Relaxed structures: Pnma LaGaO3(100) on I-42d CuInS2(110)

2 cells of LaGaO3(100) on 2 of CuInS2(110), with [010] along [1-10]; the film is strained by +0.7% and +0.0% in the plane and −0.2% along its normal. The learned potential PET-MAD placed the film on the substrate, for up to three pairs of terminations. DFT then relaxed up to 6 Å on each side of the interface, with the rest of the substrate held and the rest of the film rigid, and the same atoms of each slab alone.

The interface (24 Cu, 28 Ga, 24 In, 28 La, 84 O and 48 S atoms), relaxed in r2SCAN+rVV10:
236
Lattice="4.4591 6.3681 0 -9.0945 6.3681 0 0 0 56" pbc="T T F"
S 1.046 3.769 7.14
S -1.272 10.137 7.14
S -1.075 0.843 7.264
S -3.393 7.211 7.264
Cu -0.854 2.984 7.94
In -5.427 5.997 7.872
In 1.35 5.997 7.872
Cu -3.172 9.352 7.94
Cu -4.719 3.312 9.122
Cu 2.058 3.312 9.122
S -2.435 3.916 9.209
S -4.753 10.284 9.209
In -9.027 6.399 9.289
In -2.251 6.399 9.289
S -6.765 7.344 9.429
S 0.012 7.344 9.429
S -5.639 4.064 11.114
S 1.138 4.064 11.114
In -1.183 3.179 11.224
Cu -5.688 6.367 11.223
Cu 1.089 6.367 11.223
In -3.501 9.547 11.224
S -3.504 7.072 11.349
S 3.273 7.072 11.349
S -6.908 7.072 13.06
S -0.131 7.072 13.06
Cu 0 0 13.173
In -4.547 3.184 13.173
In 2.229 3.184 13.173
Cu -2.318 6.368 13.173
S -2.231 4.072 13.286
S -4.549 10.441 13.286
S -1.072 0.888 15.004
S -3.39 7.256 15.004
Cu -1.159 3.184 15.117
In -5.706 6.368 15.117
In 1.071 6.368 15.117
Cu -3.477 9.552 15.117
S 1.028 3.888 15.229
S -1.29 10.256 15.229
S -2.36 3.888 16.947
S -4.678 10.256 16.947
In 0 0 17.06
Cu -4.547 3.184 17.06
Cu 2.23 3.184 17.06
In -2.318 6.368 17.06
S -6.778 7.256 17.173
S -0.001 7.257 17.173
S -5.619 4.072 18.891
S 1.157 4.073 18.891
In -1.159 3.184 19.004
Cu -5.706 6.368 19.004
Cu 1.071 6.368 19.004
In -3.477 9.552 19.004
S -3.519 7.072 19.116
S 3.257 7.072 19.116
S -6.908 7.072 20.834
S -0.131 7.072 20.834
Cu 0 0 20.947
In -4.547 3.184 20.947
In 2.23 3.184 20.947
Cu -2.318 6.368 20.947
S -2.231 4.072 21.06
S -4.549 10.441 21.06
S -1.072 0.888 22.778
S -3.39 7.256 22.778
Cu -1.159 3.184 22.891
In -5.706 6.368 22.891
In 1.071 6.368 22.891
Cu -3.477 9.552 22.891
S 1.028 3.888 23.003
S -1.29 10.256 23.003
S -2.363 3.899 24.71
S -4.692 10.267 24.703
In 0.006 0.018 24.848
Cu -4.535 3.186 24.816
In -2.313 6.382 24.846
Cu -6.855 9.516 24.807
S -6.757 7.242 24.972
S 0.007 7.272 24.953
S -5.625 4.132 26.613
S 1.124 4.126 26.568
In -3.457 9.552 26.723
In -1.168 3.185 26.758
Cu 1.066 6.417 26.818
Cu -5.706 6.429 26.889
S -3.491 7.078 26.927
S 3.27 7.079 26.918
In -0.174 9.357 28.531
In -6.817 9.602 28.518
S -0.019 6.939 28.742
S -6.864 7.143 28.72
S -2.331 4.054 28.792
Cu -9.026 6.419 28.778
Cu -2.23 6.376 28.776
S -4.49 10.465 28.778
O 1.375 3.991 30.279
O -1.101 10.142 30.275
O 3.347 7.057 30.389
O -3.276 7.278 30.375
La -5.351 6.216 31.096
La -0.814 2.981 31.209
La 1.325 6.275 31.447
La -3.224 9.421 31.499
Ga -4.396 3.1 31.63
Ga -8.947 6.272 31.566
Ga -2.117 6.364 31.56
Ga -6.657 9.528 31.628
O 1.105 1.68 31.703
O -3.462 4.85 31.673
O -0.68 7.678 31.713
O -5.224 10.834 31.693
O -2.819 2.341 32.437
O -0.885 5.13 32.417
O -7.357 5.532 32.407
O -5.41 8.293 32.423
O 1.578 4.004 33.072
O 3.581 6.785 33.11
O -2.947 7.145 33.109
O -1.009 9.979 33.085
Ga -6.64 4.724 34.143
La -3.257 4.741 34.104
Ga 0.138 4.724 34.147
O 0.976 6.508 34.121
La -7.812 7.897 34.113
O -3.576 9.688 34.107
Ga -2.085 1.526 34.157
O -0.712 2.944 34.227
Ga -4.403 7.893 34.156
O -5.264 6.126 34.265
La -1.024 7.902 34.343
La -5.573 11.092 34.343
O -1.272 5.402 35.348
O -7.772 5.802 35.35
O -5.818 8.588 35.347
O -3.21 2.629 35.352
O 1.277 4.225 35.727
O 3.224 7.01 35.74
O -3.272 7.412 35.738
O -1.326 10.183 35.73
La -1.002 3.143 36.802
La -5.549 6.327 36.802
Ga -4.363 3.126 36.915
Ga -8.911 6.31 36.915
Ga -2.133 6.309 36.915
O -0.72 7.687 36.866
Ga -6.68 9.493 36.915
O -5.268 10.87 36.866
O 1.002 1.749 36.962
O -3.545 4.933 36.962
La 1.284 6.295 37.028
La -3.264 9.479 37.028
O -2.957 2.486 38.145
O -1.046 5.201 38.143
O -7.505 5.67 38.145
O -5.593 8.385 38.143
O 1.546 4.077 38.425
O 3.455 6.793 38.424
O -3.001 7.261 38.425
O -1.092 9.977 38.424
La -3.219 4.702 39.544
La -7.766 7.886 39.544
O 0.957 6.525 39.605
O -3.59 9.709 39.605
Ga -2.089 1.533 39.653
O -0.676 2.91 39.702
Ga -6.636 4.718 39.653
Ga 0.14 4.718 39.654
O -5.223 6.094 39.702
Ga -4.407 7.902 39.654
La -1.046 7.92 39.768
La -5.594 11.104 39.768
O -3.171 2.642 40.887
O -1.264 5.358 40.886
O -7.718 5.826 40.887
O -5.812 8.542 40.886
O 1.328 4.236 41.164
O 3.241 6.947 41.16
O -3.219 7.42 41.164
O -1.306 10.132 41.16
La -1.002 3.143 42.282
La -5.549 6.327 42.282
O -0.72 7.687 42.346
O -5.268 10.87 42.346
O 1.002 1.749 42.442
Ga -4.363 3.126 42.395
O -3.545 4.933 42.442
Ga -8.911 6.31 42.395
Ga -2.133 6.309 42.395
Ga -6.68 9.493 42.395
La 1.284 6.295 42.508
La -3.264 9.479 42.508
O -2.957 2.486 43.624
O -1.046 5.201 43.623
O -7.505 5.67 43.624
O -5.593 8.385 43.623
O 1.541 4.09 43.916
O 3.437 6.806 43.911
O -3.006 7.274 43.916
O -1.111 9.99 43.911
La -3.249 4.722 44.978
La -7.796 7.906 44.978
Ga -2.084 1.546 45.158
O -0.675 2.916 45.162
Ga -6.631 4.73 45.158
Ga 0.133 4.709 45.157
O -5.223 6.1 45.162
O 0.965 6.515 45.18
Ga -4.415 7.893 45.157
O -3.582 9.699 45.18
La -1.09 7.955 45.308
La -5.637 11.139 45.308
O -3.238 2.671 46.241
O -1.32 5.41 46.24
O -7.785 5.855 46.241
O -5.867 8.594 46.24
O 1.278 4.192 46.767
O 3.255 7.011 46.767
O -3.269 7.376 46.767
O -1.293 10.195 46.767
Ga -4.196 3.106 47.826
La -1.018 3.16 47.81
Ga -2.056 6.162 47.826
Ga -8.743 6.29 47.826
La -5.565 6.344 47.81
O -0.873 7.799 47.823
Ga -6.603 9.346 47.826
O -5.421 10.983 47.823
O 0.96 1.773 48.006
O -3.587 4.957 48.006
La 1.117 6.409 48.004
La -3.43 9.594 48.004
O -2.894 2.199 48.865
O -0.76 5.244 48.865
O -7.441 5.383 48.865
O -5.307 8.428 48.865

The strained slab of Pnma LaGaO3(100) alone (28 Ga, 28 La and 84 O atoms), relaxed in r2SCAN+rVV10:
140
Lattice="4.4591 6.3681 0 -9.0945 6.3681 0 0 0 32" pbc="T T F"
O 1.033 4.199 6.807
O 3.164 7.246 6.808
O -3.514 7.383 6.807
O -1.383 10.43 6.808
La -0.869 3.056 7.634
La -5.416 6.24 7.634
O -0.704 7.685 7.664
O -5.251 10.87 7.664
O 1.145 1.644 7.828
O -3.402 4.828 7.828
La 1.278 6.297 7.849
Ga -2.224 6.466 7.835
La -3.269 9.481 7.849
Ga -0.08 9.53 7.835
Ga -6.771 9.65 7.835
Ga -4.627 12.714 7.835
O -2.987 2.426 8.865
O -1.002 5.261 8.863
O -7.534 5.61 8.865
O -5.549 8.445 8.863
O 1.59 4.03 9.43
O 3.514 6.778 9.43
O -2.957 7.214 9.43
O -1.033 9.962 9.43
La -3.204 4.689 10.35
La -7.751 7.873 10.35
Ga -2.105 1.538 10.5
O -0.705 2.941 10.46
Ga -6.653 4.722 10.5
Ga 0.134 4.736 10.502
O -5.253 6.125 10.46
O 0.949 6.528 10.488
Ga -4.413 7.92 10.502
O -3.599 9.712 10.488
La -1.023 7.907 10.685
La -5.571 11.091 10.685
O -3.192 2.648 11.71
O -1.284 5.376 11.707
O -7.739 5.832 11.71
O -5.831 8.56 11.707
O 1.273 4.237 12.066
O 3.217 7.008 12.066
O -3.274 7.421 12.066
O -1.331 10.192 12.066
La -1.01 3.153 13.138
La -5.557 6.337 13.138
O -0.729 7.696 13.202
O -5.276 10.88 13.202
O 0.994 1.758 13.299
Ga -4.372 3.135 13.252
O -3.554 4.942 13.299
Ga -8.919 6.319 13.252
Ga -2.141 6.319 13.251
Ga -6.689 9.503 13.251
La 1.275 6.304 13.364
La -3.272 9.488 13.364
O -2.966 2.495 14.481
O -1.054 5.211 14.479
O -7.513 5.679 14.481
O -5.601 8.395 14.479
O 1.538 4.086 14.761
O 3.447 6.802 14.76
O -3.009 7.27 14.761
O -1.101 9.986 14.76
La -3.227 4.711 15.88
O 0.949 6.535 15.941
La -7.774 7.895 15.88
O -3.598 9.719 15.941
Ga -2.097 1.543 15.989
O -0.684 2.92 16.038
Ga -6.644 4.727 15.989
Ga 0.132 4.727 15.99
O -5.232 6.104 16.038
Ga -4.416 7.911 15.99
La -1.055 7.929 16.104
La -5.602 11.113 16.104
O -3.18 2.652 17.223
O -1.273 5.367 17.222
O -7.727 5.836 17.223
O -5.82 8.552 17.222
O 1.32 4.245 17.5
O 3.233 6.957 17.497
O -3.227 7.429 17.5
O -1.315 10.141 17.497
La -1.01 3.153 18.618
La -5.557 6.337 18.618
Ga -4.372 3.135 18.731
Ga -8.919 6.319 18.731
Ga -2.141 6.319 18.731
O -0.729 7.696 18.682
Ga -6.689 9.503 18.731
O -5.276 10.88 18.682
O 0.994 1.758 18.778
O -3.554 4.942 18.778
La 1.275 6.304 18.844
La -3.272 9.488 18.844
O -2.966 2.495 19.961
O -1.054 5.211 19.959
O -7.513 5.679 19.961
O -5.601 8.395 19.959
O 3.428 6.815 20.247
O -1.119 9.999 20.247
O 1.533 4.099 20.252
O -3.014 7.283 20.252
La -3.257 4.731 21.315
La -7.804 7.915 21.315
Ga -2.092 1.556 21.494
O -0.684 2.925 21.498
Ga -6.639 4.74 21.494
Ga 0.124 4.718 21.493
O -5.231 6.109 21.498
O 0.957 6.524 21.516
Ga -4.423 7.903 21.493
O -3.59 9.708 21.516
La -1.098 7.965 21.645
La -5.645 11.149 21.645
O -3.246 2.681 22.577
O -1.328 5.42 22.576
O -7.793 5.865 22.577
O -5.875 8.604 22.576
O 1.27 4.202 23.103
O 3.246 7.02 23.104
O -3.278 7.386 23.103
O -1.301 10.204 23.104
La -1.026 3.17 24.146
La -5.574 6.354 24.146
Ga -4.204 3.116 24.162
Ga -2.064 6.171 24.162
Ga -8.752 6.3 24.162
O -0.882 7.809 24.159
Ga -6.612 9.355 24.162
O -5.429 10.993 24.159
O 0.952 1.782 24.343
O -3.596 4.966 24.343
La 1.109 6.419 24.34
La -3.439 9.603 24.34
O -2.902 2.209 25.201
O -0.768 5.254 25.201
O -7.449 5.393 25.201
O -5.316 8.438 25.201

The interface (24 Cu, 28 Ga, 24 In, 28 La, 84 O and 48 S atoms), relaxed in r2SCAN+rVV10:
236
Lattice="4.4591 6.3681 0 -9.0945 6.3681 0 0 0 56" pbc="T T F"
S 1.046 3.769 7.037
S -1.272 10.137 7.037
S -1.075 0.843 7.161
S -3.393 7.211 7.161
Cu -0.854 2.984 7.837
In -5.427 5.997 7.769
In 1.35 5.997 7.769
Cu -3.172 9.352 7.837
Cu -4.719 3.312 9.019
Cu 2.058 3.312 9.019
S -2.435 3.916 9.106
S -4.753 10.284 9.106
In -9.027 6.399 9.186
In -2.251 6.399 9.186
S -6.765 7.344 9.326
S 0.012 7.344 9.326
S -5.639 4.064 11.011
S 1.138 4.064 11.011
In -1.183 3.179 11.121
Cu -5.688 6.367 11.121
Cu 1.089 6.367 11.121
In -3.501 9.547 11.121
S -3.504 7.072 11.246
S 3.273 7.072 11.246
S -6.908 7.072 12.958
S -0.131 7.072 12.958
Cu 0 0 13.07
In -4.547 3.184 13.07
In 2.229 3.184 13.07
Cu -2.318 6.368 13.07
S -2.231 4.072 13.183
S -4.549 10.441 13.183
S -1.072 0.888 14.901
S -3.39 7.256 14.901
Cu -1.159 3.184 15.014
In -5.706 6.368 15.014
In 1.071 6.368 15.014
Cu -3.477 9.552 15.014
S 1.028 3.888 15.127
S -1.29 10.256 15.127
S -2.36 3.888 16.845
S -4.678 10.256 16.845
In 0 0 16.957
Cu -4.547 3.184 16.957
Cu 2.23 3.184 16.957
In -2.318 6.368 16.957
S -6.778 7.256 17.07
S -0.001 7.257 17.07
S -5.619 4.072 18.788
S 1.157 4.073 18.788
In -1.159 3.184 18.901
Cu -5.706 6.368 18.901
Cu 1.071 6.368 18.901
In -3.477 9.552 18.901
S -3.519 7.072 19.014
S 3.257 7.072 19.014
S -6.908 7.072 20.732
S -0.131 7.072 20.732
Cu 0 0 20.844
In -4.547 3.184 20.844
In 2.23 3.184 20.844
Cu -2.318 6.368 20.844
S -2.231 4.072 20.957
S -4.549 10.441 20.957
S -1.072 0.888 22.675
S -3.39 7.256 22.675
Cu -1.159 3.184 22.788
In -5.706 6.368 22.788
In 1.071 6.368 22.788
Cu -3.477 9.552 22.788
S 1.028 3.888 22.901
S -1.29 10.256 22.901
S -2.446 3.923 24.552
Cu -6.778 9.443 24.639
S -4.635 10.235 24.619
In -4.643 12.711 24.728
In -2.341 6.398 24.756
S -0.04 7.33 24.804
Cu -4.656 3.28 24.869
S -6.766 7.177 24.892
S 1.172 4.143 26.32
In -1.105 3.271 26.502
Cu 1.019 6.429 26.631
In -3.457 9.514 26.7
S -3.595 7.055 26.791
S 3.21 7.153 26.768
S -5.577 4.016 26.857
Cu -5.787 6.341 26.856
Cu -8.755 6.287 28.112
In 2.045 3.304 28.425
In 0.41 8.971 28.436
S -0.244 6.67 28.513
S -2.145 4.144 28.572
S -4.707 10.488 28.594
S -6.85 7.256 28.661
Cu -2.508 6.455 28.766
O 1.034 3.957 30.187
O -3.633 7.251 30.269
O 1.143 8.556 30.541
O -3.199 11.622 30.78
La -5.74 6.244 31.349
La 0.844 6.235 31.337
La -1.267 2.997 31.42
La -3.64 9.435 31.391
O -3.83 4.79 31.538
Ga -2.549 6.34 31.501
O 0.705 1.615 31.632
Ga 2.007 3.134 31.571
O -5.664 10.901 31.633
Ga -4.592 12.533 31.645
O -1.151 7.754 31.655
Ga -0.107 9.393 31.696
O -1.261 5.209 32.44
O 2.823 7.047 32.462
O -5.825 8.409 32.532
O -1.644 10.195 32.631
O 1.152 4.006 32.978
O -3.377 7.081 33.039
O -3.62 2.645 33.249
O -8.295 5.82 33.334
O -1.037 2.926 34.146
Ga -0.181 4.687 34.19
La 3.192 4.692 34.194
O -5.626 6.138 34.216
O 0.641 6.478 34.201
Ga -4.722 7.863 34.2
La -1.369 7.899 34.202
Ga 2.042 7.896 34.205
O -3.88 9.638 34.201
Ga -2.516 11.099 34.216
La 0.969 1.567 34.311
La -3.614 4.773 34.301
O 3.18 6.808 35.381
O -1.364 9.998 35.41
O -1.49 5.326 35.522
O -6.02 8.533 35.545
O 1.091 4.156 35.587
O -3.449 7.343 35.602
O -3.241 2.393 35.828
O -7.794 5.567 35.851
La 0.947 6.314 36.846
La -3.6 9.498 36.846
O 0.666 1.771 36.91
O -3.882 4.955 36.91
Ga 2.078 3.148 36.959
Ga -2.469 6.332 36.959
Ga 4.309 6.331 36.959
O -1.057 7.709 37.006
Ga -0.239 9.515 36.959
O -5.604 10.893 37.006
La -1.338 3.162 37.071
La -5.886 6.346 37.071
O 0.991 4.256 38.187
O 2.903 6.971 38.188
O -3.556 7.44 38.187
O -1.645 10.155 38.188
O -3.51 2.664 38.467
O -1.601 5.38 38.469
O -8.057 5.848 38.467
O -6.148 8.564 38.469
O -1.012 2.932 39.649
La 3.164 4.756 39.588
O -5.56 6.116 39.649
La -1.383 7.94 39.588
Ga -0.195 4.739 39.698
O 0.621 6.547 39.745
Ga -4.742 7.924 39.698
Ga 2.034 7.924 39.697
O -3.926 9.731 39.745
Ga -2.513 11.108 39.697
La 0.992 1.537 39.812
La -3.556 4.721 39.812
O 1.21 4.099 40.93
O 3.116 6.815 40.931
O -3.338 7.283 40.93
O -1.431 9.999 40.931
O -3.296 2.51 41.204
O -1.383 5.221 41.208
O -7.843 5.694 41.204
O -5.93 8.405 41.208
La 0.947 6.314 42.326
La -3.6 9.498 42.326
O 0.666 1.771 42.39
Ga 2.078 3.148 42.439
O -3.882 4.955 42.39
Ga -2.469 6.332 42.439
Ga 4.309 6.331 42.439
Ga -0.239 9.515 42.439
O -1.057 7.709 42.486
O -5.604 10.893 42.486
La -1.338 3.162 42.551
La -5.886 6.346 42.551
O 0.991 4.256 43.667
O 2.903 6.971 43.668
O -3.556 7.44 43.667
O -1.645 10.155 43.668
O -1.559 5.345 43.836
O -6.106 8.529 43.836
O -3.506 2.679 43.986
O -8.053 5.863 43.986
La 3.122 4.697 45.134
La -1.426 7.881 45.134
Ga 2.052 7.915 45.15
Ga -2.495 11.099 45.15
O -1.054 2.966 45.195
Ga -0.188 4.787 45.167
O -5.601 6.15 45.195
O 0.64 6.61 45.229
Ga -4.736 7.972 45.167
O -3.907 9.794 45.229
La 0.996 1.559 45.274
La -3.552 4.743 45.274
O 3.249 6.863 46.277
O -1.298 10.047 46.277
O -1.535 5.466 46.35
O -6.082 8.65 46.35
O 1.014 4.219 46.567
O -3.533 7.403 46.567
O -3.32 2.482 46.976
O -7.867 5.666 46.976
La -1.132 3.13 47.931
La -5.679 6.314 47.931
La 0.999 6.36 47.876
Ga 4.164 6.406 47.898
La -3.548 9.544 47.876
Ga -0.383 9.59 47.898
O 0.89 1.843 48.008
O -3.657 5.027 48.008
Ga -2.121 6.132 47.996
O -1.197 7.787 47.97
Ga -6.668 9.316 47.996
O -5.744 10.971 47.97
O 2.894 7.298 48.918
O -1.653 10.482 48.918
O -0.795 5.176 48.956
O -5.342 8.36 48.956

The strained slab of Pnma LaGaO3(100) alone (28 Ga, 28 La and 84 O atoms), relaxed in r2SCAN+rVV10:
140
Lattice="4.4591 6.3681 0 -9.0945 6.3681 0 0 0 32" pbc="T T F"
O 0.554 4.204 6.771
O -3.994 7.388 6.771
O 1.221 8.496 6.812
O -3.326 11.68 6.812
O 0.763 1.624 7.764
La -1.336 3.057 7.777
Ga 1.839 3.245 7.785
O -3.784 4.808 7.764
La -5.883 6.24 7.777
La 0.809 6.285 7.754
Ga -2.708 6.429 7.785
O -1.236 7.705 7.768
Ga -0.088 9.368 7.834
La -3.738 9.469 7.755
O -5.783 10.889 7.768
Ga -4.635 12.552 7.834
O 2.918 7.017 8.799
O -1.629 10.201 8.799
O -1.366 5.264 8.932
O -5.914 8.448 8.932
O 1.164 3.939 9.389
O -3.383 7.122 9.389
O -3.666 2.599 9.474
O -8.213 5.783 9.474
O -1.068 2.914 10.468
Ga -0.209 4.689 10.499
La 3.174 4.696 10.475
O -5.616 6.098 10.468
O 0.66 6.479 10.472
Ga -4.756 7.873 10.499
La -1.373 7.88 10.475
Ga 2.029 7.902 10.511
O -3.887 9.664 10.471
Ga -2.518 11.086 10.512
La 0.969 1.564 10.557
La -3.578 4.748 10.557
O 3.163 6.797 11.679
O -1.384 9.981 11.68
O 1.08 4.179 11.905
O -1.487 5.332 11.851
O -3.467 7.363 11.905
O -6.034 8.516 11.852
O -3.269 2.413 12.095
O -7.816 5.597 12.095
La 0.938 6.314 13.136
La -3.61 9.498 13.136
O 0.656 1.771 13.2
Ga 2.069 3.148 13.248
O -3.891 4.955 13.2
Ga -2.478 6.332 13.248
Ga 4.299 6.332 13.248
Ga -0.248 9.516 13.248
O -1.066 7.709 13.296
O -5.613 10.893 13.296
La -1.348 3.163 13.361
La -5.895 6.347 13.361
O 0.982 4.256 14.476
O 2.893 6.972 14.478
O -3.566 7.44 14.476
O -1.654 10.156 14.478
O -3.519 2.664 14.757
O -1.611 5.381 14.758
O -8.066 5.848 14.757
O -6.158 8.565 14.758
O -1.022 2.932 15.938
La 3.155 4.756 15.877
O -5.569 6.116 15.938
La -1.393 7.94 15.877
Ga -0.204 4.74 15.988
O 0.612 6.547 16.035
Ga -4.751 7.924 15.988
Ga 2.024 7.924 15.986
O -3.935 9.731 16.035
Ga -2.523 11.108 15.986
La 0.982 1.538 16.101
La -3.565 4.722 16.101
O 1.2 4.099 17.219
O 3.107 6.815 17.22
O -3.347 7.284 17.219
O -1.44 9.999 17.22
O -3.305 2.51 17.494
O -1.392 5.222 17.497
O -7.852 5.694 17.494
O -5.94 8.406 17.497
La 0.938 6.314 18.615
La -3.61 9.498 18.615
O 0.656 1.771 18.679
Ga 2.069 3.148 18.728
O -3.891 4.955 18.679
Ga -2.478 6.332 18.728
Ga 4.299 6.332 18.728
Ga -0.248 9.516 18.728
La -1.348 3.163 18.841
La -5.895 6.347 18.841
O -1.066 7.709 18.775
O -5.613 10.893 18.775
O 0.982 4.256 19.956
O 2.893 6.972 19.958
O -3.566 7.44 19.956
O -1.654 10.156 19.958
O -1.568 5.346 20.125
O -6.116 8.53 20.125
O -3.516 2.679 20.275
O -8.063 5.863 20.275
La 3.112 4.697 21.423
La -1.435 7.881 21.423
Ga 2.042 7.915 21.439
Ga -2.505 11.099 21.439
O -1.063 2.966 21.484
Ga -0.198 4.788 21.457
O -5.61 6.15 21.484
O 0.631 6.61 21.519
Ga -4.745 7.972 21.457
O -3.916 9.794 21.519
La 0.986 1.559 21.563
La -3.561 4.743 21.563
O -1.544 5.466 22.64
O 3.24 6.863 22.567
O -6.091 8.65 22.64
O -1.307 10.047 22.567
O 1.004 4.219 22.857
O -3.543 7.403 22.857
O -3.329 2.482 23.266
O -7.877 5.666 23.266
La -1.142 3.13 24.221
La -5.689 6.314 24.221
La 0.99 6.361 24.165
Ga 4.155 6.406 24.188
La -3.557 9.545 24.165
Ga -0.392 9.59 24.188
O 0.881 1.844 24.297
O -3.666 5.028 24.297
Ga -2.13 6.132 24.286
O -1.206 7.787 24.259
Ga -6.678 9.316 24.286
O -5.754 10.971 24.259
O -0.804 5.176 25.246
O 2.884 7.298 25.207
O -5.352 8.36 25.246
O -1.663 10.482 25.207
